Relaxed structures from a DFT study of B on C's site next to B on C's site in SiC (P63mc)

They can include metastable forms and reference structures, such as a clean host or a free molecule. Learned potentials proposed many of the starting structures, and made any amorphous part.

A periodic cell (B2C198Si200, charge -1, net moment 1 μB), relaxed in r2SCAN:
400
Lattice="15.3893 0 0 -7.6947 13.3275 0 0 0 20.1545" pbc="T T T"
Si 9.229 -0.001 0
Si 12.308 0.002 -0.001
Si 15.386 0.001 -0.001
Si -1.54 2.666 0
Si 1.538 2.664 0
Si 4.616 2.662 0
Si 7.694 2.666 -0.001
Si 10.771 2.67 0
Si -3.078 5.336 0.001
Si 0.001 5.33 0.001
Si 3.079 5.33 0.001
Si 6.159 5.333 0.001
Si -1.54 7.997 0.002
Si 1.541 7.997 0.001
Si 4.618 7.999 0
Si 7.701 8.004 -0.001
Si -6.155 10.662 -0.002
Si -0.004 10.66 0.001
Si 3.077 10.663 0
Si 6.153 10.665 -0.001
Si -4.62 13.318 -0.001
C 3.055 0.021 1.892
C 6.156 0.002 1.89
C 9.229 0 1.891
C 12.304 0.004 1.889
C 15.375 0.012 1.89
C -1.537 2.66 1.889
C 1.536 2.668 1.89
C 4.615 2.665 1.891
C 7.694 2.666 1.889
C 10.77 2.669 1.891
C -3.056 5.306 1.891
C 0.014 5.316 1.891
C 3.083 5.328 1.891
C 6.156 5.333 1.891
C 9.232 5.33 1.89
B -4.58 8.002 1.873
C -1.473 7.959 1.891
C 1.559 7.992 1.891
C 4.613 7.998 1.89
C 7.665 8.006 1.892
B -3.064 10.628 1.873
C 0.033 10.656 1.891
C 3.084 10.663 1.889
C 6.138 10.669 1.89
C 9.177 10.695 1.894
Si -0.004 1.78 2.519
Si 3.07 1.782 2.52
Si 6.153 1.776 2.521
Si 9.233 1.777 2.519
Si 12.309 1.781 2.518
Si -1.531 4.433 2.518
Si 1.544 4.438 2.52
Si 4.619 4.441 2.52
Si 7.695 4.445 2.521
Si 10.78 4.453 2.52
Si -3.026 7.094 2.535
Si 0.028 7.092 2.519
Si 3.084 7.106 2.52
Si 6.147 7.112 2.52
Si 9.202 7.125 2.544
Si -1.501 9.735 2.535
Si 1.551 9.771 2.518
Si 4.613 9.775 2.519
Si 7.67 9.783 2.523
Si -0.005 12.428 2.52
Si 3.073 12.44 2.518
Si 6.147 12.444 2.519
Si -6.176 12.455 2.523
Si -3.109 12.458 2.544
Si -4.701 9.822 2.586
C -0.002 1.779 4.418
C 3.076 1.779 4.418
C 6.156 1.778 4.418
C 9.233 1.777 4.416
C 12.31 1.779 4.416
C -1.534 4.44 4.418
C 1.543 4.44 4.418
C 4.619 4.442 4.417
C 7.694 4.442 4.418
C 10.774 4.448 4.42
C -3.056 7.101 4.446
C 0.012 7.101 4.42
C 3.082 7.106 4.418
C 6.153 7.109 4.418
C 9.217 7.104 4.441
C -1.522 9.758 4.446
C 1.544 9.771 4.418
C 4.615 9.774 4.418
C 7.687 9.777 4.424
C -6.163 12.445 4.424
C -0.003 12.435 4.42
C 3.075 12.439 4.416
C 6.151 12.442 4.417
C -3.083 12.455 4.441
C -4.644 9.789 4.471
Si 3.073 0.003 5.048
Si 6.154 0 5.044
Si 9.229 -0.001 5.037
Si 12.308 0.002 5.038
Si 15.385 0.003 5.041
Si -1.539 2.667 5.039
Si 1.538 2.665 5.04
Si 4.616 2.664 5.038
Si 7.694 2.666 5.038
Si 10.772 2.67 5.037
Si -3.071 5.333 5.046
Si 0.004 5.329 5.04
Si 3.08 5.33 5.038
Si 6.156 5.332 5.038
Si 9.232 5.332 5.044
Si -4.614 7.994 5.035
Si 1.542 7.995 5.04
Si 4.617 7.997 5.04
Si 7.69 7.999 5.049
Si -3.074 10.661 5.035
Si 0.002 10.655 5.046
Si 3.077 10.662 5.039
Si 6.151 10.664 5.041
Si -1.526 7.989 5.055
Si 9.22 10.67 5.064
C 3.073 0.002 6.938
C 6.158 0.001 6.935
C 9.233 0.001 6.929
C 12.309 0.001 6.929
C 15.385 0.002 6.933
C 1.538 2.665 6.931
C 4.616 2.665 6.929
C 7.695 2.666 6.929
C 10.772 2.666 6.929
C 13.849 2.665 6.931
C 0.001 5.329 6.932
C 3.079 5.331 6.929
C 6.156 5.332 6.93
C 9.233 5.329 6.935
C 12.313 5.326 6.938
C -4.616 7.994 6.934
C -1.532 7.993 6.945
C 1.541 7.997 6.932
C 4.617 7.998 6.931
C 7.69 8 6.938
C -3.076 10.663 6.934
C 0.005 10.664 6.938
C 3.077 10.664 6.931
C 6.152 10.665 6.933
C 9.223 10.668 6.948
Si 1.536 0.889 7.562
Si 4.616 0.888 7.56
Si 7.695 0.889 7.56
Si 10.771 0.89 7.558
Si 13.848 0.89 7.56
Si -0.001 3.554 7.559
Si 3.077 3.554 7.558
Si 6.156 3.554 7.558
Si 9.233 3.554 7.56
Si 12.31 3.553 7.561
Si -1.538 6.217 7.564
Si 1.539 6.219 7.559
Si 4.617 6.22 7.558
Si 7.695 6.221 7.56
Si 10.774 6.219 7.561
Si -3.076 8.884 7.559
Si 0.002 8.885 7.564
Si 3.078 8.886 7.559
Si 6.154 8.888 7.563
Si 9.234 8.885 7.561
Si -4.617 11.55 7.561
Si -1.538 11.549 7.561
Si 1.539 11.552 7.561
Si 4.614 11.552 7.56
Si 7.689 11.554 7.568
C 1.536 0.889 9.458
C 4.616 0.889 9.456
C 7.695 0.889 9.456
C 10.771 0.889 9.455
C 13.848 0.889 9.456
C -0.001 3.553 9.456
C 3.077 3.554 9.455
C 6.156 3.554 9.454
C 9.233 3.553 9.456
C 12.311 3.552 9.457
C -1.538 6.217 9.459
C 1.539 6.219 9.455
C 4.616 6.22 9.455
C 7.694 6.22 9.456
C 10.772 6.218 9.457
C -3.077 8.885 9.457
C 0.002 8.886 9.459
C 3.078 8.886 9.456
C 6.154 8.887 9.458
C 9.233 8.885 9.457
C -4.617 11.551 9.457
C -1.538 11.551 9.457
C 1.54 11.552 9.457
C 4.615 11.552 9.456
C 7.69 11.553 9.461
Si 3.077 0 10.077
Si 6.156 0 10.077
Si 9.234 0.001 10.078
Si 12.31 0.001 10.078
Si 15.386 0.002 10.08
Si -1.54 2.665 10.078
Si 1.538 2.666 10.078
Si 4.616 2.666 10.077
Si 7.695 2.666 10.077
Si 10.772 2.665 10.079
Si -3.078 5.33 10.078
Si 0 5.33 10.078
Si 3.078 5.331 10.077
Si 6.155 5.331 10.077
Si 9.233 5.331 10.077
Si -4.617 7.996 10.077
Si -1.538 7.996 10.077
Si 1.54 7.997 10.078
Si 4.616 7.998 10.078
Si 7.694 7.997 10.077
Si -6.157 10.663 10.077
Si -3.078 10.662 10.077
Si 0.001 10.663 10.078
Si 3.078 10.663 10.078
Si 6.153 10.664 10.08
C -0.002 0.002 11.968
C 3.077 0.002 11.965
C 6.156 0.001 11.965
C 9.233 0.001 11.967
C 12.31 0.001 11.967
C -1.539 2.665 11.967
C 1.538 2.666 11.966
C 4.616 2.667 11.965
C 7.694 2.666 11.966
C 10.772 2.665 11.967
C -3.078 5.33 11.966
C 0.001 5.33 11.965
C 3.078 5.331 11.966
C 6.155 5.331 11.965
C 9.233 5.33 11.965
C -4.617 7.996 11.964
C -1.538 7.996 11.965
C 1.54 7.996 11.965
C 4.616 7.997 11.967
C 7.693 7.997 11.965
C -6.157 10.663 11.965
C -3.078 10.663 11.964
C 0.001 10.663 11.966
C 3.078 10.663 11.967
C 6.153 10.663 11.968
Si 0 1.778 12.598
Si 3.078 1.778 12.596
Si 6.155 1.778 12.596
Si 9.233 1.778 12.598
Si 12.311 1.778 12.598
Si -1.538 4.442 12.596
Si 1.539 4.443 12.598
Si 4.617 4.443 12.597
Si 7.694 4.443 12.596
Si 10.772 4.443 12.597
Si -3.078 7.108 12.594
Si 0.002 7.107 12.594
Si 3.078 7.108 12.598
Si 6.155 7.108 12.596
Si 9.232 7.108 12.594
Si -4.617 9.774 12.593
Si -1.539 9.774 12.594
Si 1.539 9.773 12.596
Si 4.616 9.774 12.598
Si 7.693 9.774 12.595
Si -6.157 12.441 12.595
Si -3.078 12.44 12.594
Si 0 12.44 12.597
Si 3.077 12.439 12.598
Si 6.154 12.44 12.598
C 0 1.778 14.492
C 3.078 1.78 14.489
C 6.155 1.779 14.489
C 9.233 1.778 14.492
C 12.311 1.778 14.493
C -1.537 4.442 14.489
C 1.54 4.442 14.492
C 4.617 4.443 14.492
C 7.693 4.442 14.489
C 10.772 4.443 14.49
C -3.077 7.108 14.485
C 0.004 7.106 14.485
C 3.079 7.107 14.492
C 6.154 7.107 14.489
C 9.231 7.107 14.485
C -4.618 9.774 14.483
C -1.538 9.773 14.485
C 1.54 9.772 14.489
C 4.616 9.773 14.492
C 7.692 9.773 14.487
C -6.157 12.442 14.487
C -3.078 12.442 14.485
C 0 12.44 14.49
C 3.077 12.439 14.493
C 6.154 12.44 14.492
Si 0 0.001 15.116
Si 3.078 0.002 15.111
Si 6.154 0.002 15.112
Si 9.232 0 15.117
Si 12.31 0.001 15.117
Si -1.539 2.666 15.116
Si 1.539 2.666 15.116
Si 4.616 2.666 15.116
Si 7.693 2.666 15.116
Si 10.772 2.667 15.117
Si -3.076 5.331 15.111
Si 0.001 5.331 15.115
Si 3.078 5.331 15.117
Si 6.155 5.331 15.116
Si 9.231 5.331 15.112
Si -1.534 7.994 15.106
Si 1.54 7.996 15.115
Si 4.617 7.996 15.116
Si 7.692 7.996 15.111
Si 10.77 7.996 15.107
Si -6.158 10.663 15.107
Si -3.079 10.664 15.107
Si 0.001 10.661 15.111
Si 3.077 10.662 15.116
Si 6.155 10.662 15.116
C -0.001 0.001 17.003
C 3.077 0.004 16.995
C 6.155 0.004 16.995
C 9.232 0 17.004
C 12.31 0.001 17.004
C -1.539 2.666 17.003
C 1.539 2.666 17.004
C 4.616 2.666 17.005
C 7.694 2.666 17.004
C 10.771 2.667 17.004
C -3.074 5.329 16.994
C 0.002 5.33 17.003
C 3.079 5.331 17.005
C 6.155 5.331 17.005
C 9.23 5.33 16.995
C -1.529 7.991 16.983
C 1.541 7.996 17.003
C 4.617 7.996 17.004
C 7.69 7.996 16.995
C 10.769 7.995 16.986
C -3.078 10.666 16.986
C 0.003 10.66 16.994
C 3.077 10.662 17.003
C 6.154 10.663 17.003
C 9.228 10.665 16.986
Si 1.539 0.888 17.635
Si 4.615 0.886 17.634
Si 7.692 0.888 17.636
Si 10.77 0.89 17.637
Si 13.849 0.889 17.635
Si 0 3.554 17.636
Si 3.078 3.553 17.637
Si 6.155 3.554 17.637
Si 9.232 3.557 17.636
Si 12.311 3.556 17.636
Si -1.538 6.22 17.633
Si 1.539 6.219 17.636
Si 4.617 6.22 17.637
Si 7.696 6.222 17.634
Si 10.773 6.215 17.622
Si -3.069 8.88 17.604
Si 0 8.884 17.633
Si 3.078 8.885 17.636
Si 6.156 8.886 17.635
Si 9.229 8.89 17.621
Si 1.537 11.55 17.635
Si -4.624 11.552 17.62
Si -1.535 11.552 17.622
Si 4.616 11.551 17.635
Si 7.694 11.551 17.634
C 1.536 0.889 19.529
C 4.614 0.886 19.53
C 7.691 0.889 19.531
C 10.769 0.891 19.531
C 13.847 0.89 19.529
C 0 3.553 19.53
C 3.078 3.553 19.532
C 6.154 3.555 19.532
C 9.231 3.557 19.531
C 12.312 3.554 19.529
C -1.535 6.216 19.527
C 1.541 6.218 19.531
C 4.618 6.22 19.532
C 7.696 6.223 19.53
C 10.774 6.206 19.5
C -3.057 8.873 19.462
C 0.005 8.883 19.527
C 3.079 8.886 19.53
C 6.154 8.887 19.53
C 9.222 8.896 19.499
C -4.632 11.555 19.499
C -1.526 11.556 19.5
C 1.539 11.551 19.529
C 4.614 11.553 19.529
C 7.69 11.554 19.528
Si -4.605 8.005 20.106
Si -3.08 10.648 20.105
Si 9.241 5.34 20.152
Si -1.543 13.317 20.152
